Relaxed structures: Fm-3m Cu(100) on I4/m Ti5Se4(110)

8 cells of Cu(100) on 2 of Ti5Se4(110), with [001] along [001]; the film is strained by −2.4% and −4.3% in the plane and +4.1% along its normal. The learned potential PET-MAD placed the film on the substrate, for up to three pairs of terminations. DFT then relaxed up to 6 Å on each side of the interface, with the rest of the substrate held and the rest of the film rigid, and the same atoms of each slab alone.

The interface (Cu56Se16Ti20), relaxed in r2SCAN+rVV10:
92
Lattice="3.4847 0 0 0 13.6585 0 0 0 38.4" pbc="T T F"
Se 3.484 1.457 6.986
Se 1.741 8.286 6.986
Ti 3.483 6.422 7.29
Ti 1.74 13.251 7.29
Se 1.742 4.587 7.733
Se 3.484 11.417 7.733
Ti 1.742 2.245 8.758
Ti 0 9.075 8.758
Ti 0.001 0.012 9.262
Ti 1.743 6.841 9.262
Ti 3.484 4.64 9.667
Ti 1.742 11.469 9.667
Se 3.483 2.273 10.687
Se 1.741 9.102 10.687
Ti 1.742 0.447 11.421
Ti 0 7.276 11.421
Se 1.742 5.36 11.476
Se 0 12.189 11.476
Se 1.752 1.472 13.784
Ti 1.739 6.383 13.838
Se 3.481 8.298 13.78
Ti 0.009 13.216 13.837
Se 0.001 4.577 14.538
Se 1.747 11.408 14.533
Ti 0.013 2.211 15.598
Ti 1.738 9.037 15.588
Ti 1.76 0.001 16.026
Ti 3.475 6.83 16.028
Ti 1.746 4.587 16.433
Ti 0.002 11.417 16.427
Se 1.768 2.243 17.498
Se 3.471 9.075 17.483
Ti 3.471 0.461 18.246
Se 3.476 5.315 18.222
Ti 1.77 7.307 18.249
Se 1.755 12.135 18.21
Cu 2.512 2.497 20.389
Cu 2.498 9.339 20.417
Cu 0.751 4.247 20.454
Cu 2.508 6.011 20.516
Cu 0.742 7.699 20.542
Cu 0.777 11.091 20.457
Cu 2.505 12.86 20.496
Cu 0.781 0.875 20.588
Cu 0.763 2.594 22.314
Cu 2.498 4.258 22.286
Cu 0.772 5.961 22.345
Cu 0.765 9.418 22.31
Cu 2.515 11.091 22.286
Cu 0.756 12.789 22.344
Cu 2.514 0.867 22.368
Cu 2.498 7.694 22.352
Cu 0.768 0.866 24.185
Cu 2.507 2.577 24.181
Cu 0.762 4.27 24.191
Cu 2.509 5.973 24.184
Cu 0.761 7.696 24.18
Cu 2.506 9.404 24.177
Cu 0.766 11.097 24.19
Cu 2.505 12.799 24.184
Cu 2.507 0.86 26.044
Cu 0.764 2.567 26.044
Cu 2.507 4.274 26.044
Cu 0.764 5.982 26.044
Cu 2.507 7.689 26.044
Cu 0.764 9.396 26.044
Cu 2.507 11.104 26.044
Cu 0.764 12.811 26.044
Cu 0.765 0.86 27.876
Cu 2.507 2.568 27.876
Cu 0.765 4.275 27.876
Cu 2.507 5.982 27.876
Cu 0.765 7.69 27.876
Cu 2.507 9.397 27.876
Cu 0.765 11.104 27.876
Cu 2.507 12.812 27.876
Cu 2.505 0.859 29.719
Cu 0.762 2.566 29.719
Cu 2.505 4.274 29.719
Cu 0.762 5.981 29.719
Cu 2.505 7.688 29.719
Cu 0.762 9.396 29.719
Cu 2.505 11.103 29.719
Cu 0.762 12.81 29.719
Cu 0.762 0.858 31.518
Cu 2.505 2.566 31.518
Cu 0.762 4.273 31.518
Cu 2.505 5.98 31.518
Cu 0.762 7.688 31.518
Cu 2.505 9.395 31.518
Cu 0.762 11.102 31.518
Cu 2.505 12.81 31.518

The strained slab of Fm-3m Cu(100) alone (Cu56), relaxed in r2SCAN+rVV10:
56
Lattice="3.4847 0 0 0 13.6585 0 0 0 24" pbc="T T F"
Cu 0.77 0.874 6.482
Cu 2.512 2.582 6.482
Cu 0.77 4.289 6.482
Cu 2.512 5.997 6.482
Cu 0.77 7.704 6.482
Cu 2.512 9.411 6.482
Cu 0.77 11.119 6.482
Cu 2.512 12.826 6.482
Cu 2.512 0.875 8.294
Cu 0.77 2.582 8.294
Cu 2.512 4.29 8.293
Cu 0.77 5.997 8.294
Cu 2.512 7.704 8.294
Cu 0.77 9.412 8.294
Cu 2.512 11.119 8.293
Cu 0.77 12.826 8.294
Cu 0.77 0.875 10.151
Cu 2.513 2.583 10.15
Cu 0.77 4.29 10.15
Cu 2.513 5.997 10.15
Cu 0.77 7.704 10.15
Cu 2.513 9.412 10.15
Cu 0.77 11.119 10.15
Cu 2.513 12.826 10.151
Cu 2.513 0.875 12.002
Cu 0.771 2.582 12.002
Cu 2.513 4.29 12.002
Cu 0.771 5.997 12.002
Cu 2.513 7.704 12.002
Cu 0.771 9.412 12.002
Cu 2.513 11.119 12.002
Cu 0.771 12.826 12.002
Cu 0.771 0.876 13.834
Cu 2.514 2.583 13.834
Cu 0.771 4.29 13.834
Cu 2.514 5.997 13.834
Cu 0.771 7.705 13.834
Cu 2.514 9.412 13.834
Cu 0.771 11.119 13.834
Cu 2.514 12.827 13.834
Cu 2.511 0.874 15.677
Cu 0.769 2.582 15.677
Cu 2.511 4.289 15.677
Cu 0.769 5.996 15.677
Cu 2.511 7.704 15.677
Cu 0.769 9.411 15.677
Cu 2.511 11.118 15.677
Cu 0.769 12.825 15.677
Cu 0.769 0.874 17.476
Cu 2.511 2.581 17.476
Cu 0.769 4.288 17.476
Cu 2.511 5.996 17.476
Cu 0.769 7.703 17.476
Cu 2.511 9.41 17.476
Cu 0.769 11.118 17.476
Cu 2.511 12.825 17.476
